Relaxed crystal structures

Mo3Al2GeSi3 (C2), relaxed in r2SCAN+rVV10:
{"group": "C2", "cell": {"a": 4.709, "b": 8.178, "c": 6.581, "beta": 90.01}, "sites": [["Mo", "2a", 0, 0, 0], ["Mo", "4c", 0.248, 0.2471, 0.673], ["Al", "4c", 0.2426, 0.4154, 0.3364], ["Ge", "2a", 0, 0.6607, 0], ["Si", "2a", 0, 0.3398, 0], ["Si", "4c", 0.2489, 0.0806, 0.3374]]}

Mo2Co3Si (P63/mmc), relaxed in r2SCAN+rVV10:
{"group": "P6_3/mmc", "cell": {"a": 4.709, "c": 7.338}, "sites": [["Mo", "4f", "1/3", "2/3", 0.0673], ["Co", "6h", 0.8286, 0.6572, 0.25], ["Si", "2a", 0, 0, 0]]}

Mo9NiSi6 (I-42m), relaxed in r2SCAN+rVV10:
{"group": "I-42m", "cell": {"a": 9.524, "c": 4.886}, "sites": [["Mo", "2a", 0, 0, 0], ["Mo", "16j", 0.078, 0.2755, 0.2486], ["Ni", "2b", 0, 0, 0.5], ["Si", "4c", 0, 0.5, 0], ["Si", "8i", 0.1603, 0.1603, 0.7275]]}

Mo12NiSi3 (Pmmm), relaxed in r2SCAN+rVV10:
{"group": "Pmmm", "cell": {"a": 4.866, "b": 4.868, "c": 9.741}, "sites": [["Mo", "2m", 0, 0.2472, 0], ["Mo", "2n", 0, 0.2512, 0.5], ["Mo", "2s", 0.5, 0, 0.1256], ["Mo", "2s", 0.5, 0, 0.3752], ["Mo", "4x", 0.2492, 0.5, 0.2489], ["Ni", "1f", 0.5, 0.5, 0], ["Si", "1h", 0.5, 0.5, 0.5], ["Si", "2q", 0, 0, 0.2496]]}

PrMo2Si2C (P4/mmm), relaxed in r2SCAN+rVV10:
{"group": "P4/mmm", "cell": {"a": 4.214, "c": 5.434}, "sites": [["Pr", "1a", 0, 0, 0], ["Mo", "2e", 0, 0.5, 0.5], ["Si", "2h", 0.5, 0.5, 0.2225], ["C", "1b", 0, 0, 0.5]]}

Mo3Al2GeSi3 (I4mm), relaxed in r2SCAN+rVV10:
{"group": "I4mm", "cell": {"a": 3.217, "c": 24.631}, "sites": [["Mo", "2a", 0, 0, 0], ["Mo", "2a", 0, 0, 0.337], ["Mo", "2a", 0, 0, 0.6683], ["Si", "2a", 0, 0, 0.1164], ["Si", "2a", 0, 0, 0.4519], ["Si", "2a", 0, 0, 0.7821], ["Al", "2a", 0, 0, 0.2266], ["Al", "2a", 0, 0, 0.5596], ["Ge", "2a", 0, 0, 0.8927]]}

MoAlSi (I4mm), relaxed in r2SCAN+rVV10:
{"group": "I4mm", "cell": {"a": 3.197, "c": 8.339}, "sites": [["Mo", "2a", 0, 0, 0], ["Si", "2a", 0, 0, 0.3484], ["Al", "2a", 0, 0, 0.6766]]}

TcAlSi (I4mm), relaxed in r2SCAN+rVV10:
{"group": "I4mm", "cell": {"a": 3.145, "c": 8.057}, "sites": [["Tc", "2a", 0, 0, 0], ["Si", "2a", 0, 0, 0.3501], ["Al", "2a", 0, 0, 0.6741]]}

Mo9NiSi6 (Cm), relaxed in r2SCAN+rVV10:
{"group": "Im", "cell": {"a": 9.529, "b": 4.881, "c": 9.579, "beta": 89.75}, "sites": [["Ni", "2a", 0.077, 0, 0.224], ["Mo", "2a", 0.9278, 0, 0.7919], ["Mo", "2a", 0.7843, 0, 0.0966], ["Mo", "2a", 0.2298, 0, 0.94], ["Mo", "2a", 0.4317, 0, 0.7402], ["Mo", "2a", 0.5804, 0, 0.2919], ["Mo", "2a", 0.7295, 0, 0.5895], ["Mo", "2a", 0.28, 0, 0.4401], ["Mo", "4b", 0.0095, 0.2497, 0.5152], ["Si", "4b", 0.0057, 0.2494, 0.018], ["Si", "2a", 0.174, 0, 0.6867], ["Si", "2a", 0.8471, 0, 0.3449], ["Si", "2a", 0.3315, 0, 0.1838], ["Si", "2a", 0.6736, 0, 0.8484]]}
